Relaxed structures: amorphous SiO2/HfO2 with an oxide layer of 75% Ga and 25% Ce

Each slab has the added oxide between SiO2 below and HfO2 above. Learned potentials melted, quenched and relaxed it. DFT then relaxed only its middle, for up to 12 steps.

A slab (Ce2Ga6Hf24O109Si24), relaxed in r2SCAN:
165
Lattice="10.5 0 0 0 10.5 0 0 0 29" pbc="T T F"
O 0.84 8.941 5.324
O 9.098 7.178 5.567
O 5.346 7.885 5.643
O 3.725 9.862 5.588
O 8.989 4.465 5.829
O 6.382 10.398 5.778
O 1.665 0.791 5.891
O 8.192 1.866 5.984
O 4.191 5.452 6.02
O 6.791 5.821 6.044
Si 2.143 9.735 6.029
O 2.261 3.598 6.056
Si 9.937 8.491 6.103
Si 5.168 9.394 6.211
O 8.937 9.77 6.193
Si 8.383 5.905 6.313
Si 5.375 6.476 6.442
Si 7.77 0.373 6.492
Si 1.586 2.216 6.653
Si 9.028 3.075 6.681
Si 2.922 4.879 6.847
O 0.037 2.566 6.859
O 1.899 6.135 7.086
O 2.336 8.826 7.39
O 10.449 7.977 7.558
O 5.347 9.317 7.84
O 8.534 5.994 7.939
Si 1.474 7.513 7.866
O 2.355 1.893 8.04
O 5.153 6.781 8.039
O 7.542 0.557 8.088
O 8.458 3.424 8.179
O 3.437 4.273 8.278
Si 8.52 4.809 9.049
Si 5.214 8.133 8.954
Si 2.932 2.97 9.093
O 10.058 0.389 9.497
Si 8.411 0.593 9.483
O 1.263 7.141 9.456
O 4.16 2.223 9.809
O 9.893 5.151 9.871
O 6.5 7.834 9.878
O 3.959 8.504 9.907
O 1.819 3.493 10.119
O 9.142 7.622 10.081
O 7.399 4.448 10.23
O 8.146 1.939 10.334
Si 10.42 6.652 10.272
O 7.805 9.933 10.366
O 2.029 10.223 10.634
Si 7.817 8.361 10.669
Si 0.459 0.163 10.861
Si 7.308 3.056 11.094
Si 3.427 9.479 11.098
Si 4.453 1.805 11.348
O 4.501 0.165 11.399
O 5.89 2.532 11.613
O 0.394 1.547 11.749
Ga 1.703 2.908 11.795
O 10.365 9.477 11.772
O 0.365 6.6 11.852
O 7.726 8.227 12.222
O 3.329 2.37 12.35
O 3.185 8.477 12.404
O 8.131 3.256 12.561
O 0.49 3.794 12.908
Ga 9.791 2.404 13.292
Ga 10.436 5.491 13.295
Ce 0.784 8.446 13.338
O 8.555 5.705 13.415
Ga 4.444 7.984 13.758
Si 7.869 4.292 13.896
O 6.001 6.952 13.897
Ga 7.745 7.726 13.899
O 9.794 0.882 14.208
O 4.861 9.62 14.3
O 1.578 10.035 14.402
O 1.043 6.361 14.483
O 6.446 4.269 14.602
O 9.498 7.988 14.645
O 6.447 1.167 14.836
O 9.029 3.627 14.835
Si 0.643 0.677 15.08
O 1.406 2.112 15.11
O 3.764 6.808 15.116
O 7.274 9.006 15.238
Si 6.091 10.121 15.198
O 3.849 2.687 15.693
Hf 5.802 5.98 15.726
Si 2.344 2.89 16.18
O 7.791 6.111 16.191
Hf 2.164 6.366 16.193
O 1.966 4.436 16.336
Hf 5.583 2.119 16.358
O 0.285 0.171 16.561
O 5.502 10.447 16.737
Ce 9.118 7.864 16.839
Hf 8.836 4.125 16.921
O 1.188 7.952 17.018
O 5.329 4.617 17.138
O 7.335 2.683 17.222
O 10.198 2.859 17.244
O 5.435 7.26 17.27
O 9.964 5.795 17.581
O 2.184 2.16 17.674
O 7.549 9.15 17.874
Hf 0.145 1.222 18.227
O 3.092 6.321 18.214
Hf 5.449 8.96 18.314
O 5.007 1.978 18.453
O 3.545 9.372 18.586
O 10.253 9.574 18.685
Hf 5.019 5.594 18.839
Hf 1.653 8.83 18.771
O 8.423 4.152 18.976
O 8.86 1.167 19.194
Hf 7.067 2.35 19.206
Hf 3.249 2.17 19.358
O 8.782 7.515 19.354
O 3.474 4.128 19.487
Ga 2.094 5.466 19.5
Hf 8.405 9.63 19.539
O 1.548 0.649 19.644
Hf 9.496 5.691 19.559
O 5.739 7.42 19.75
O 6.49 0.281 19.758
O 6.071 4.053 19.825
O 0.69 4.323 19.791
O 1.028 7.189 19.791
O 2.318 2.236 21.415
O 7.567 2.247 21.407
O 2.32 5.742 21.414
O 7.57 5.733 21.407
O 2.316 9.238 21.415
O 7.564 9.235 21.406
O 5.04 2.24 21.602
O 10.293 2.24 21.601
O 5.043 5.739 21.599
O 10.296 5.741 21.606
O 5.039 9.24 21.602
O 10.29 9.24 21.601
Hf 0.91 0.489 21.897
Hf 6.156 0.49 21.89
Hf 0.912 3.989 21.897
Hf 6.163 3.989 21.892
Hf 0.912 7.49 21.899
Hf 6.159 7.489 21.889
Hf 3.578 2.237 22.997
Hf 8.825 2.239 22.991
Hf 3.58 5.737 22.995
Hf 8.825 5.737 22.993
Hf 3.575 9.238 22.998
Hf 8.823 9.238 22.99
O 2.284 0.488 23.369
O 4.726 0.489 23.422
O 7.533 0.49 23.355
O 9.973 0.489 23.419
O 2.289 3.991 23.367
O 4.731 3.988 23.42
O 7.536 3.991 23.368
O 9.977 3.987 23.421
O 2.286 7.491 23.371
O 4.729 7.488 23.418
O 7.534 7.486 23.359
O 9.975 7.49 23.422

A slab (Ce2Ga6Hf24O109Si24), relaxed in r2SCAN:
165
Lattice="10.5 0 0 0 10.5 0 0 0 29" pbc="T T F"
O 9.739 0.756 5.282
O 1.187 9.284 5.412
O 9.006 8.667 5.61
O 8.738 3.546 5.709
O 8.251 6.157 5.694
Si 10.173 9.781 5.868
O 3.973 8.956 6.011
O 6.047 0.08 6.127
O 2.245 6.961 6.069
Si 9.345 2.083 6.193
O 5.645 2.652 6.218
O 3.972 4.904 6.218
O 6.487 8.022 6.28
Si 2.411 8.58 6.284
Si 8.047 7.609 6.407
Si 8.325 4.835 6.631
O 3.032 2.526 6.736
Si 5.438 9.182 6.686
Si 6.451 1.424 6.931
O 0.265 2.458 6.859
Si 4.377 3.445 6.85
Si 2.793 5.747 6.997
O 8.058 1.578 7.053
Si 1.647 2.975 7.491
O 1.712 4.614 7.469
O 6.914 4.845 7.477
O 10.213 9.863 7.489
O 9.506 5.06 7.743
O 2.159 9.079 7.819
O 8.411 7.379 8.016
O 3.34 6.514 8.31
O 5.422 9.258 8.33
O 4.755 3.789 8.411
O 0.404 7.352 8.413
Si 0.667 8.96 8.433
O 5.941 1.275 8.464
Si 9.608 6.411 8.641
O 1.731 2.239 8.92
Si 6.05 4.673 8.858
Si 5.525 0.009 9.346
O 5.721 6.219 9.259
Si 4.224 6.661 9.676
O 0.663 9.717 9.805
O 4.039 0.127 10.021
O 6.593 3.892 10.167
O 9.384 5.94 10.189
Si 1.221 2.487 10.425
O 10.448 3.478 10.488
O 4.094 8.05 10.509
O 6.594 10.316 10.554
O 3.853 5.507 10.759
O 1.307 5.631 10.928
Si 10.312 4.987 11.122
O 2.485 3.258 11.183
Si 3.811 9.501 11.193
O 1.007 1.195 11.389
Si 0.852 10.019 11.358
Si 2.612 4.901 11.521
Si 6.609 3.441 11.734
O 2.343 9.564 11.833
O 5.955 1.928 11.993
Si 6.271 0.279 12.105
O 10.197 9.206 12.051
O 8.119 3.57 12.209
O 4.797 10.045 12.379
O 5.689 4.44 12.687
O 10.171 4.964 12.747
O 2.65 4.827 13.122
O 7.293 10.347 13.22
Ce 2.991 2.167 13.358
Ga 8.796 4.122 13.827
Ga 10.26 8.776 13.807
O 0.776 7.198 14.186
O 0.557 10.421 14.239
Si 5.657 4.388 14.326
Hf 1.065 5.212 14.453
O 9.311 2.5 14.601
O 1.433 2.952 14.551
O 4.583 3.17 14.628
O 8.735 8.391 14.666
O 3.387 0.864 14.85
O 7.144 3.897 14.823
O 5.313 5.655 15.225
Hf 7.423 9.714 15.198
O 9.701 5.06 15.34
O 6.546 1.248 15.358
Hf 0.264 1.411 15.372
O 5.551 9.222 15.415
O 2.317 8.981 15.614
Ga 4.835 1.6 15.705
O 8.96 0.455 16.005
Ga 1.376 7.555 15.962
Hf 7.944 2.376 16.141
O 2.065 5.787 16.086
Ga 3.977 9.063 16.164
Hf 5.467 5.991 17.227
O 0.056 7.307 17.197
O 4.315 7.553 17.236
O 10.436 1.902 17.343
O 4.682 1.995 17.413
Hf 9.272 5.62 17.389
O 7.431 6.546 17.388
O 8.015 3.926 17.487
O 7.781 9.222 17.571
O 3.978 4.74 17.829
O 0.512 4.53 17.894
O 3.556 9.915 17.869
O 7.514 1.454 17.957
Ga 2.204 5.344 18.013
O 0.706 9.811 17.994
Hf 9.159 0.171 18.141
Si 2.146 10.363 18.557
O 2.082 1.419 18.962
O 2.207 6.935 18.969
Ce 4.053 2.866 19.11
Hf 7.473 7.936 19.088
Hf 0.445 2.879 19.185
O 9.257 6.742 19.216
O 5.664 6.777 19.204
Hf 0.388 7.936 19.187
Hf 4.183 8.186 19.245
Hf 7.769 2.901 19.325
O 9.393 1.531 19.644
O 5.953 3.764 19.713
O 2.207 4.001 19.715
O 5.808 9.259 19.732
O 9.26 9.257 19.708
O 9.324 4.078 19.778
O 2.285 9.325 19.825
O 0.538 2.821 21.404
O 4.063 2.821 21.406
O 7.551 2.819 21.41
O 0.553 8.071 21.402
O 4.073 8.073 21.399
O 7.563 8.07 21.404
O 0.554 0.099 21.595
O 4.058 0.1 21.593
O 7.557 0.1 21.602
O 0.555 5.347 21.602
O 4.061 5.348 21.603
O 7.557 5.349 21.608
Hf 2.306 4.24 21.887
Hf 5.809 4.235 21.895
Hf 9.303 4.234 21.893
Hf 2.307 9.49 21.879
Hf 5.809 9.486 21.883
Hf 9.305 9.485 21.886
Hf 0.55 1.572 22.987
Hf 4.055 1.571 22.988
Hf 7.553 1.572 22.995
Hf 0.559 6.824 22.988
Hf 4.064 6.826 22.987
Hf 7.561 6.826 22.994
O 2.304 0.431 23.405
O 5.8 0.426 23.41
O 9.306 0.426 23.413
O 2.297 2.871 23.354
O 5.802 2.869 23.372
O 9.296 2.869 23.37
O 2.31 5.684 23.411
O 5.808 5.68 23.419
O 9.312 5.678 23.417
O 2.314 8.124 23.351
O 5.814 8.122 23.363
O 9.309 8.121 23.365

A slab (Ce2Ga6Hf24O109Si24), relaxed in r2SCAN:
165
Lattice="10.5 0 0 0 10.5 0 0 0 29" pbc="T T F"
O 8.508 2.124 5.418
O 8 7.351 5.429
O 0.157 7.94 5.386
O 2.84 7.321 5.468
O 0.565 1.267 5.573
O 5.411 6.386 5.633
O 2.162 9.77 5.582
O 5.884 2.443 5.658
O 3.276 1.653 5.789
O 7.429 4.682 5.786
O 9.048 9.944 5.784
Si 1.643 8.293 5.965
Si 9.2 8.319 6.035
Si 9.534 1 6.051
Si 7.337 3.072 6.092
Si 6.974 6.236 6.105
Si 1.981 0.748 6.198
Si 3.934 6.487 6.327
Si 4.66 1.943 6.607
O 3.195 5.057 6.553
O 4.979 0.571 7.423
O 9.196 7.953 7.638
O 1.437 8.235 7.562
O 9.583 1.3 7.654
O 7.467 2.858 7.7
O 4.41 3.12 7.697
O 7.012 6.582 7.706
O 1.915 0.639 7.843
Si 3.121 4.091 7.84
O 4.149 7.168 7.769
O 1.792 3.168 7.972
O 7.395 0.229 8.27
Si 8.22 1.629 8.458
Si 5.835 0.018 8.676
Si 8.152 7.243 8.666
Si 1.863 1.843 8.935
O 5.566 8.972 9.007
O 3.514 4.89 9.124
O 8.873 5.892 9.22
Si 4.327 7.967 9.167
Si 1.605 8.109 9.173
O 3.011 8.874 9.441
O 0.607 1.529 9.928
O 1.804 6.626 9.929
O 0.344 8.725 9.946
O 5.67 0.957 9.957
O 8.556 2.006 10.003
O 7.915 8.123 9.985
O 2.94 2.304 10.089
Si 3.154 5.791 10.369
O 4.374 6.889 10.408
Si 8.648 5.264 10.647
Si 9.835 1.528 10.897
O 9.884 4.28 10.85
O 7.182 4.85 11.278
O 9.454 0.086 11.513
Si 5.18 0.95 11.473
Si 3.303 3.009 11.527
O 3.027 4.633 11.532
Ce 9.443 8.554 11.457
O 3.791 0.143 11.636
O 4.838 2.531 11.838
O 8.832 6.342 12.001
O 10.142 2.262 12.379
O 6.23 0.192 12.48
Ga 9.929 4.109 12.636
O 2.486 2.347 12.832
Si 7.503 5.501 12.79
O 0.647 7.941 13.163
Ga 3.232 0.584 13.284
O 1.439 0.086 13.495
O 4.645 8.621 13.453
O 8.353 4.386 13.621
O 6.54 6.435 13.585
Ga 0.869 1.887 13.746
O 0.604 4.663 13.84
O 3.031 6.459 13.823
Si 5.632 9.92 13.821
Ga 1.272 6.314 14.145
Si 1.067 9.145 14.223
O 4.569 0.481 14.493
Si 3.723 7.747 14.48
O 6.827 9.263 14.662
O 2.475 8.744 14.919
Ga 6.5 7.509 15.14
O 10.253 9.428 15.089
O 0.494 2.293 15.399
O 4.713 7.306 15.716
O 0.539 6.713 15.803
Ce 9.537 3.938 15.876
O 8.071 6.981 15.922
Ga 9.625 7.96 15.932
O 8.125 2.6 16.201
O 2.673 0.304 17.7
O 6.103 0.324 17.68
O 10.163 3.106 17.74
O 2.688 5.56 17.662
O 6.192 5.577 17.701
O 9.58 5.563 17.698
O 9.65 0.538 17.793
O 2.723 2.787 17.779
O 6.005 2.796 17.839
O 2.671 8.028 17.771
O 6.212 8.063 17.777
O 9.697 8.156 17.753
Hf 7.748 1.518 17.945
Hf 1.04 6.735 18.035
Hf 4.423 6.774 18.002
Hf 0.995 1.508 18.087
Hf 7.838 6.738 18.147
Hf 4.382 1.493 18.158
Hf 2.691 4.158 19.248
Hf 6.144 4.181 19.261
Hf 9.698 4.222 19.349
Hf 2.662 9.397 19.255
Hf 6.159 9.426 19.259
Hf 9.648 9.543 19.292
O 0.936 0.049 19.529
O 7.868 0.042 19.488
O 0.943 5.311 19.491
O 4.42 5.304 19.465
O 4.407 0.042 19.565
O 8.009 2.764 19.579
O 7.904 5.293 19.581
O 0.922 8.007 19.688
O 4.431 7.996 19.68
O 7.958 8.027 19.727
O 0.975 2.735 19.766
O 4.384 2.764 19.771
O 2.686 3.903 21.401
O 6.183 3.91 21.398
O 9.684 3.904 21.396
O 2.687 9.152 21.4
O 6.184 9.159 21.396
O 9.681 9.155 21.397
O 2.683 1.375 21.593
O 6.183 1.382 21.591
O 9.685 1.378 21.593
O 2.683 6.624 21.594
O 6.184 6.632 21.597
O 9.684 6.627 21.587
Hf 0.935 2.491 21.882
Hf 4.433 2.495 21.882
Hf 7.934 2.496 21.88
Hf 0.934 7.741 21.879
Hf 4.432 7.744 21.884
Hf 7.934 7.746 21.88
Hf 2.683 5.155 22.986
Hf 6.183 5.159 22.985
Hf 9.683 5.157 22.98
Hf 2.683 10.405 22.984
Hf 6.183 10.409 22.981
Hf 9.682 10.406 22.982
O 0.933 1.053 23.412
O 4.433 1.055 23.408
O 7.932 1.056 23.406
O 0.933 3.861 23.354
O 4.435 3.863 23.357
O 7.934 3.864 23.353
O 0.931 6.304 23.408
O 4.431 6.304 23.412
O 7.936 6.306 23.407
O 0.932 9.111 23.351
O 4.435 9.113 23.357
O 7.934 9.114 23.355

A slab (Ce2Ga6Hf24O109Si24), relaxed in r2SCAN:
165
Lattice="10.5 0 0 0 10.5 0 0 0 29" pbc="T T F"
O 2.934 7.616 5.174
O 2.021 5.082 5.328
O 2.283 10.496 5.543
O 10.009 3.853 5.693
O 4.697 5.555 5.732
O 1.854 2.555 5.948
O 7.084 4.106 5.949
Si 3.159 6.142 5.858
Si 1.091 3.98 6.126
Si 2.674 8.983 6.056
O 6.705 0.15 6.307
Si 2.622 1.268 6.526
O 4.266 1.364 6.514
Si 8.585 3.684 6.54
O 9.384 10.019 6.503
Si 6.032 5.204 6.622
O 4.204 9.258 6.634
Si 5.177 0.056 6.913
O 8.49 2.088 6.883
O 6.965 6.523 6.876
O 1.292 8.655 6.888
Si 8.154 0.487 7.034
O 9.471 7.399 7.106
Si 10.236 8.835 7.299
O 2.877 6.383 7.445
O 1.141 4.42 7.693
O 8.774 4.814 7.72
Si 8.352 6.4 7.739
O 2.164 1.002 8.086
O 5.543 4.683 8.096
Si 2.068 5.465 8.509
O 5.476 10.496 8.476
O 8.065 0.122 8.612
O 10.206 9.215 8.88
O 3.215 4.678 9.334
O 8.089 6.844 9.256
Si 4.807 4.806 9.525
O 1.07 6.152 9.537
Si 2.259 1.055 9.717
Si 9.125 10.13 9.736
Si 5.099 0.26 9.975
O 3.822 1.239 10.113
O 1.343 2.228 10.332
O 5.164 6.192 10.32
O 5.267 3.628 10.538
O 1.803 10.17 10.468
O 9.728 0.838 10.611
Si 8.429 7.466 10.702
O 8.358 9.08 10.703
O 4.75 9.31 10.65
O 6.357 0.877 10.762
Si 0.899 6.531 11.1
O 9.856 6.984 11.234
O 1.989 7.722 11.279
Si 0.182 1.888 11.457
O 7.307 6.937 11.72
Si 5.798 6.431 11.796
Si 1.771 9.231 11.78
O 9.904 3.186 11.996
Si 5.06 3.672 12.15
Si 4.602 9.098 12.233
O 1.151 5.476 12.271
Si 6.496 0.997 12.362
O 3.523 3.734 12.602
O 4.96 7.577 12.624
O 1.007 1.22 12.717
O 5.757 5.067 12.668
O 0.41 9.161 12.658
O 3.1 9.539 12.736
O 7.995 0.838 12.83
O 5.774 2.381 12.811
O 5.513 10.256 12.968
Ga 10.474 4.449 13.174
O 8.899 7.752 14.031
Si 10.212 8.664 14.039
Ga 2.973 3.941 14.278
Ga 0.632 0.882 14.447
Ga 8.314 0.896 14.604
O 1.191 3.813 14.611
O 9.4 5.052 14.582
O 9.709 10.081 14.753
Ce 4.098 0.316 14.99
O 9.765 2.03 14.987
O 0.815 8.042 15.038
O 6.565 1.061 15.11
O 3.673 2.419 15.218
O 4.53 8.829 15.283
O 1.868 0.035 15.51
O 3.811 4.999 15.621
Hf 8.573 6.776 15.737
Hf 10.148 3.744 16.035
O 6.841 5.678 15.998
Ce 4.891 6.959 16.151
O 7.313 8.156 16.68
Ga 6.443 1.599 16.83
O 8.321 2.984 16.801
Ga 3.969 3.483 16.761
Hf 1.209 8.844 16.871
O 9.334 5.339 17.124
O 2.791 7.503 17.09
O 4.859 0.606 17.156
O 9.79 7.85 17.186
O 5.715 3.257 17.302
O 7.876 0.619 17.413
Hf 7.337 4.502 17.606
O 0.187 2.966 17.849
O 2.784 3.102 17.988
Hf 8.356 9.25 18.084
O 2.447 9.956 18.119
O 10.299 10.274 18.068
O 5 6.453 18.272
O 1.238 5.548 18.374
Hf 9.136 1.81 18.555
O 7.782 6.056 18.792
Hf 9.96 6.504 18.918
Hf 4.257 10.361 18.855
Hf 2.773 6.744 19.003
O 6.278 9.228 19.103
O 1.061 8.015 19.161
O 7.707 3.23 19.368
Hf 1.543 3.657 19.36
Hf 6.366 7.088 19.699
Hf 1.151 10.291 19.745
O 8.803 8.229 19.75
O 8.347 0.457 19.902
O 2.849 1.093 19.88
O 3.162 4.912 19.895
O 3.902 8.316 19.883
O 10.113 4.746 20.033
O 5.367 1.185 20.062
O 0.155 1.583 20.069
O 5.686 5.383 20.838
Hf 6.629 10.305 20.912
Hf 6.531 3.33 21.066
O 8.005 6.523 21.278
O 6.022 8.075 21.474
O 2.495 9.884 21.473
O 2.131 3.24 21.598
O 2.349 6.499 21.613
O 0.006 9.859 21.596
Hf 3.707 1.248 21.735
Hf 9.312 1.105 21.887
O 7.372 1.802 21.892
O 4.755 3.066 21.888
Hf 3.649 4.86 21.912
Hf 9.346 4.927 21.853
O 10.392 6.718 21.851
Hf 3.938 8.284 21.922
O 10.001 3.023 22.092
O 4.934 10.208 22.16
Hf 9.008 8.227 22.258
O 8.005 10.021 22.256
O 7.436 4.44 22.632
Hf 6.563 6.304 22.711
O 4.568 6.451 22.973
Hf 1.314 9.957 23.186
Hf 1.138 3.072 23.292
Hf 1.252 6.61 23.311
O 2.526 1.289 23.398
O 0.022 1.107 23.58
O 2.518 4.715 23.621
O 0.042 4.898 23.633
O 2.607 8.335 23.552
O 7.838 7.431 23.663
O 0.08 8.368 23.736

A slab (Ce2Ga6Hf24O109Si24), relaxed in r2SCAN:
165
Lattice="10.5 0 0 0 10.5 0 0 0 29" pbc="T T F"
O 0.076 7.246 5.222
O 2.615 6.814 5.398
O 3.907 4.44 5.803
O 7.717 6.801 5.751
O 5.443 2.107 5.889
O 6.523 4.466 5.939
O 1.752 9.341 5.864
O 3.986 0.092 6.048
O 5.176 6.732 6.04
Si 1.427 7.761 5.973
Si 3.738 6.014 6.23
Si 9.23 7.217 6.151
O 6.92 10.473 6.234
O 9.103 8.836 6.337
Si 5.208 3.607 6.365
Si 6.545 5.991 6.507
Si 5.449 0.635 6.568
Si 2.524 10.424 6.795
O 1.488 1.186 7.021
Si 8.323 10.082 7.005
O 9.348 0.839 7.207
O 10.342 3.313 7.236
O 9.539 5.99 7.195
O 1.266 7.563 7.59
Si 0.108 1.765 7.716
O 3.376 6.123 7.815
O 5.057 3.62 7.982
Si 10.142 4.735 8.016
O 5.37 0.556 8.187
O 6.45 5.825 8.158
O 2.964 9.984 8.314
O 7.96 9.428 8.431
O 1.083 5.178 8.626
Si 2.001 6.512 8.586
Si 5.653 4.68 9.045
Si 4.172 0.146 9.193
O 0.197 1.587 9.336
O 9.19 4.616 9.319
O 6.659 3.727 9.884
O 1.776 7.213 10.047
O 9.662 8.152 9.974
Si 8.255 8.968 9.953
O 4.041 1.433 10.1
O 4.621 9.39 10.116
O 4.801 5.507 10.177
O 6.941 8.171 10.557
Si 9.763 4.681 10.841
Si 0.44 2.013 10.895
O 0.464 3.621 10.899
Si 0.38 7.536 10.902
O 8.402 10.278 10.902
O 3.401 3.658 11.081
Si 5.62 8.852 11.265
O 1.873 1.49 11.442
Si 3.35 2.086 11.365
Si 7.095 3.5 11.4
O 10.277 6.094 11.38
Si 4.38 4.846 11.601
O 7.094 1.961 11.766
O 8.505 4.192 11.761
O 9.918 1.524 12.021
Si 7.523 0.438 12.093
O 6.131 10.133 12.12
O 0.629 8.49 12.154
O 5.875 4.281 12.262
O 4.798 7.96 12.343
O 4.095 1.996 12.796
O 3.616 5.445 12.844
O 8.18 0.306 13.589
Ga 10.002 0.727 13.646
O 0.71 3.982 13.563
O 7.548 6.186 13.709
O 3.825 10.052 13.654
Si 4.151 8.455 13.786
Ga 1.108 8.594 13.916
Si 4.237 1.017 14.121
Ga 6.517 4.789 14.09
Ce 2.645 3.992 14.241
O 2.724 7.815 14.163
O 7.727 3.396 14.382
Ga 9.608 3.65 14.417
O 0.955 10.434 14.389
O 5.702 1.17 14.724
Ga 8.819 6.718 14.826
O 5.266 8.275 14.948
O 10.213 7.947 14.978
O 3.099 1.701 15.064
O 9.676 1.896 15.099
O 5.009 4.546 15.067
Hf 7.465 1.593 15.465
O 9.656 5.131 15.558
O 1.271 3.173 16.016
O 2.547 5.387 16.09
O 7.939 7.775 16.07
Hf 1.442 1.147 16.23
Ga 4.342 5.318 16.579
O 8.077 0.102 16.668
Hf 6.096 8.344 16.709
Hf 0.735 4.928 16.84
O 0.265 10.096 16.996
Hf 9.632 8.506 17.059
O 6.925 2.501 17.192
O 4.756 6.957 17.308
O 0.275 6.83 17.441
O 5.481 10.054 17.465
O 2.675 0.269 17.57
O 7.48 5.783 17.943
O 4.758 4.444 18.113
O 0.615 1.845 18.196
O 8.012 8.696 18.419
Hf 6.709 4.135 18.524
Ce 7.469 0.588 18.681
O 0.497 4.503 18.756
Hf 4.093 10.06 18.993
Hf 0.903 10.402 18.988
O 3.038 8.376 19.069
O 0.042 8.609 19.123
O 8.396 3.1 19.257
Hf 4.214 6.769 19.389
O 5.679 8.195 19.449
Hf 0.614 6.72 19.497
Hf 7.48 7.103 19.539
Hf 10.269 2.798 19.676
O 5.759 0.552 19.897
O 9.625 0.696 19.898
O 6.008 5.653 20.021
O 2.427 5.927 19.975
O 9.294 6.138 20.036
O 2.493 0.406 20.058
O 7.634 1.905 21.648
O 0.64 7.157 21.632
O 4.123 7.157 21.633
O 7.634 7.151 21.63
O 0.637 1.909 21.651
O 4.128 1.909 21.651
O 0.635 4.627 21.844
O 4.135 4.628 21.844
O 7.635 4.622 21.834
O 0.638 9.881 21.834
O 4.134 9.882 21.834
O 7.635 9.877 21.827
Hf 2.385 0.5 22.131
Hf 5.886 0.495 22.126
Hf 9.387 0.494 22.127
Hf 2.385 5.745 22.122
Hf 5.886 5.739 22.118
Hf 9.385 5.738 22.118
Hf 0.635 3.158 23.238
Hf 4.135 3.158 23.237
Hf 7.635 3.156 23.234
Hf 0.637 8.405 23.218
Hf 4.133 8.406 23.219
Hf 7.636 8.403 23.213
O 2.384 1.862 23.613
O 5.886 1.859 23.604
O 9.385 1.857 23.606
O 2.384 7.112 23.597
O 5.883 7.11 23.584
O 9.386 7.107 23.586
O 9.384 9.548 23.643
O 5.887 9.55 23.645
O 2.385 4.307 23.657
O 5.888 4.304 23.656
O 9.382 4.303 23.655
O 2.385 9.555 23.65
